Relaxed structures from a DFT study of the aqueous equilibrium [Sn(H2O)5]²⁺ ⇌ [Sn(OH)(H2O)3]⁺ + H2O + H⁺

They can include metastable forms and fragments. Learned potentials proposed many of the starting structures.

A dissolved species (10 H, 5 O and 1 Sn atoms, charge +2, singlet), relaxed in B3LYP-D4 in a continuum of water:
16
pbc="F F F"
Sn 0.307 -0.73 -0.619
O -1.649 -1.534 0.68
O -0.537 1.068 0.579
O 1.355 -0.984 1.626
O -1.546 0.204 -1.978
O 1.761 1.249 -1.124
H -1.415 -2.193 1.356
H -2.329 -1.959 0.13
H 0.107 1.571 1.107
H -1.237 0.79 1.197
H 1.438 -0.161 2.137
H 2.253 -1.355 1.588
H -1.431 0.063 -2.933
H -1.675 1.162 -1.871
H 1.982 1.823 -0.371
H 2.617 0.985 -1.503

A dissolved species (12 H, 6 O and 1 Sn atoms, charge +2, singlet), relaxed in B3LYP-D4 in a continuum of water:
19
pbc="F F F"
Sn 0.517 -0.752 -0.311
O 2.288 0.815 0.673
O -0.763 0.996 0.498
O 1.133 1.294 -1.87
O -1.636 -1.782 0.567
O -1.436 -0.531 -2.025
O 0.711 -1.281 2.173
H 2.312 1.559 0.047
H 2.072 1.208 1.535
H -1.525 0.683 1.017
H -0.285 1.623 1.069
H 0.346 1.812 -2.107
H 1.497 0.992 -2.718
H -1.494 -2.563 1.126
H -2.195 -2.086 -0.167
H -1.089 -0.414 -2.925
H -1.965 0.267 -1.86
H 1.524 -0.927 2.569
H -0.011 -0.913 2.709

A dissolved species (8 H, 4 O and 1 Sn atoms, charge +2, singlet), relaxed in B3LYP-D4 in a continuum of water:
13
pbc="F F F"
Sn -1.031 0.239 -0.799
O -1.091 -2.138 -0.249
O 1.116 -0.463 -1.216
O -0.508 0.314 1.443
O 0.268 2.302 -0.695
H 1.387 -1.325 -0.852
H -0.275 3.105 -0.607
H 0.221 0.903 1.71
H -0.547 -2.451 0.495
H 0.955 2.375 -0.01
H 1.842 0.158 -1.024
H -0.35 -0.539 1.886
H -1.986 -2.482 -0.082

A dissolved species (6 H, 3 O and 1 Sn atoms, charge +2, singlet), relaxed in B3LYP-D4 in a continuum of water:
10
pbc="F F F"
Sn -0.68 -0.936 -1.053
O 1.346 -1.076 -0.033
O -0.123 1.264 -1.174
O -1.379 -0.349 1.031
H 2.097 -1.358 -0.589
H 0.343 1.657 -0.413
H -0.834 0.284 1.534
H 1.654 -0.3 0.472
H -0.829 1.89 -1.42
H -1.596 -1.075 1.645

A dissolved species (8 H, 4 O and 1 Sn atoms, charge +2, singlet), relaxed in B3LYP-D4 in a continuum of water:
13
pbc="F F F"
Sn -1.045 0.239 -0.786
O -1.121 -2.136 -0.249
O 1.089 -0.485 -1.23
O -0.499 0.273 1.451
O 0.276 2.292 -0.687
H 1.38 -1.316 -0.815
H -0.257 3.101 -0.599
H 0.093 0.987 1.749
H -0.531 -2.458 0.454
H 0.962 2.355 0
H 1.814 0.154 -1.109
H -0.151 -0.552 1.834
H -2.009 -2.455 -0.012

A dissolved species with 12 outer waters (36 H, 18 O and 1 Sn atoms, charge +2, singlet), relaxed in B3LYP-D4 in a continuum of water:
55
pbc="F F F"
Sn 1.29 -1.17 -0.58
O 3.103 0.028 0.949
O 0.239 0.673 0.123
O 2.256 1.079 -1.994
O -0.911 -2.356 -0.127
O -0.252 -0.842 -2.665
O 1.14 -2.149 1.701
H 3.707 0.618 0.433
H 2.6 0.597 1.574
H -0.748 0.811 0.085
H 0.544 0.996 1.023
H 1.627 1.681 -1.565
H 1.957 1.023 -2.933
H -0.634 -3.096 0.439
H -1.252 -2.766 -0.967
H 0.272 -0.419 -3.383
H -1.046 -0.257 -2.566
H 2.043 -2.216 2.093
H 0.587 -1.654 2.355
O 4.657 1.463 -0.785
H 4.813 2.402 -0.6
H 3.867 1.442 -1.377
O 1.171 1.275 2.507
H 1.032 2.176 2.886
H 0.593 0.653 3.004
O -0.497 -0.725 3.384
H -1.339 -0.823 2.869
H -0.674 -1.075 4.269
O -1.033 2.456 -4.263
H -1.565 1.963 -3.595
H -0.823 3.304 -3.845
O 1.093 0.786 -4.44
H 1.454 0.691 -5.334
H 0.361 1.456 -4.491
O -2.407 0.818 -2.503
H -2.531 0.985 -1.536
H -3.249 0.464 -2.826
O -2.396 1.149 0.171
H -2.638 0.4 0.78
H -2.615 1.971 0.635
O -2.581 -1.039 1.664
H -2.104 -1.59 1.002
H -3.408 -1.524 1.902
O -1.518 -3.246 -2.596
H -2.431 -3.157 -2.909
H -1.066 -2.41 -2.865
O -4.9 -2.307 2.408
H -4.762 -3.222 2.699
H -5.553 -2.376 1.693
O 3.799 -2.141 2.426
H 3.754 -1.289 1.929
H 4.03 -1.896 3.334
O 0.786 3.792 3.545
H 1.57 4.139 3.998
H 0.587 4.454 2.864

A dissolved species with 12 outer waters (36 H, 18 O and 1 Sn atoms, charge +2, singlet), relaxed in B3LYP-D4 in a continuum of water:
55
pbc="F F F"
Sn 0.754 -0.819 -0.864
O 2.448 0.97 0.303
O -0.472 0.921 -0.156
O 0.146 3.011 -2.025
O -1.081 -2.313 -0.355
O -1.166 -0.416 -2.715
O 1.052 -1.49 1.376
H 2.665 1.654 -0.378
H 1.896 1.411 0.98
H -1.457 0.906 -0.316
H -0.261 1.268 0.766
H -0.098 2.346 -1.349
H 0.035 2.535 -2.878
H -0.788 -3.067 0.215
H -1.446 -2.7 -1.199
H -0.78 0.231 -3.357
H -1.91 0.038 -2.268
H 1.96 -1.274 1.721
H 0.376 -1.125 2.019
O 0.128 1.372 -4.287
H 1.093 1.141 -4.247
H -0.073 1.571 -5.213
O 2.732 0.784 -3.801
H 3.385 0.937 -4.501
H 2.907 1.479 -3.123
O -0.501 4.098 3.148
H 0.158 4.802 3.036
H -1.285 4.424 2.678
O -1.005 -3.228 4.099
H -0.377 -3.484 4.792
H -0.659 -3.64 3.275
O -0.865 -0.675 3.057
H -0.903 -1.511 3.581
H -1.659 -0.721 2.476
O 3.601 -0.851 1.952
H 3.81 -0.473 2.819
H 3.45 -0.079 1.359
O 0.385 1.693 2.18
H 0.018 0.986 2.748
H 0.057 2.553 2.54
O 2.81 2.666 -1.784
H 3.335 3.481 -1.78
H 1.857 2.941 -1.88
O -1.885 -3.028 -2.806
H -2.838 -3.142 -2.948
H -1.699 -2.082 -3.02
O -0.048 -3.98 1.57
H 0.61 -3.248 1.562
H 0.446 -4.792 1.379
O -3.02 0.689 -0.85
H -3.609 1.458 -0.811
H -3.273 0.098 -0.1
O -2.951 -1.061 1.215
H -2.352 -1.608 0.651
H -3.655 -1.658 1.511

A dissolved species with 12 outer waters (34 H, 17 O and 1 Sn atoms, charge +2, singlet), relaxed in B3LYP-D4 in a continuum of water:
52
pbc="F F F"
Sn -0.211 -1.9 -1.229
O -2.507 -2.241 0.056
O -0.526 -0.052 -0.044
O 1.059 -2.422 1.235
O -1.713 -0.938 -2.674
O 1.466 -0.506 -2.201
H -2.211 -2.527 0.959
H -2.981 -2.997 -0.324
H 0.07 0.743 -0.103
H -0.91 -0.058 0.874
H 1.607 -1.671 1.592
H 1.659 -3.179 1.164
H -1.368 -0.74 -3.588
H -2.187 -0.106 -2.36
H 1.165 0.287 -2.718
H 2.115 -0.162 -1.533
O 0.588 1.612 2.755
H 0.591 2.166 3.55
H -0.279 1.142 2.744
O 0.957 2.19 0.089
H 0.883 2.174 1.071
H 1.841 1.814 -0.121
O -2.984 1.239 -1.855
H -3.286 0.988 -0.953
H -2.273 1.909 -1.736
O 2.471 -0.314 2.13
H 1.854 0.38 2.464
H 3.133 -0.476 2.843
O -3.777 0.149 0.599
H -3.475 -0.76 0.362
H -4.727 0.076 0.775
O 0.638 1.631 -3.665
H 0.097 2.211 -3.07
H 1.339 2.194 -4.026
O -1.337 -2.642 2.46
H -1.43 -3.356 3.108
H -0.405 -2.675 2.122
O -1.665 0.081 2.402
H -1.631 -0.877 2.625
H -2.542 0.227 1.983
O -0.776 -0.223 -5.086
H -0.156 -0.859 -5.475
H -0.211 0.496 -4.713
O -0.816 2.979 -1.805
H -0.932 3.939 -1.862
H -0.19 2.82 -1.057
O 3.129 0.553 -0.335
H 3.026 0.195 0.586
H 4.076 0.699 -0.476
O 4.33 -0.767 4.108
H 4.176 -1.595 4.59
H 5.234 -0.851 3.765

A dissolved species with 12 outer waters (34 H, 17 O and 1 Sn atoms, charge +2, singlet), relaxed in B3LYP-D4 in a continuum of water:
52
pbc="F F F"
Sn 0.268 -1.568 -1.696
O -1.406 -2.121 -0.005
O 0.219 0.436 -0.609
O 1.682 -2.158 0.597
O -1.623 -0.697 -2.746
O 1.358 0.065 -3.38
H -1.174 -3.006 0.374
H -2.323 -2.128 -0.375
H 1.092 0.69 -0.186
H -0.46 0.458 0.134
H 1.591 -1.459 1.262
H 2.599 -2.066 0.226
H -2.467 -0.892 -2.244
H -1.548 0.284 -2.838
H 0.79 0.86 -3.403
H 2.19 0.346 -2.924
O -1.564 0.298 1.318
H -1.544 -0.676 1.208
H -1.099 0.52 2.166
O -3.691 -1.387 -1.222
H -3.969 -0.614 -0.671
H -4.508 -1.792 -1.599
O 2.492 1.199 0.555
H 2.198 1.908 1.185
H 2.877 0.502 1.109
O -4.121 0.765 0.423
H -3.215 0.724 0.813
H -4.152 1.606 -0.058
O 1.504 2.987 2.327
H 2.158 3.405 2.943
H 1.007 3.721 1.933
O -0.083 -4.267 0.969
H -0.182 -4.513 1.901
H 0.675 -3.639 0.944
O -0.193 1.133 3.501
H 0.366 0.46 3.918
H 0.437 1.796 3.127
O 3.59 0.597 -1.883
H 4.33 1.132 -2.208
H 3.281 1.032 -1.055
O -5.903 -2.584 -2.337
H -6.367 -2.006 -2.964
H -6.583 -2.834 -1.691
O 4.041 -1.879 -0.693
H 3.979 -1.007 -1.151
H 4.854 -1.833 -0.168
O -0.747 1.886 -2.768
H -1.146 2.768 -2.762
H -0.431 1.709 -1.857
O 3.305 4.101 4.045
H 3.422 3.569 4.848
H 4.196 4.168 3.666
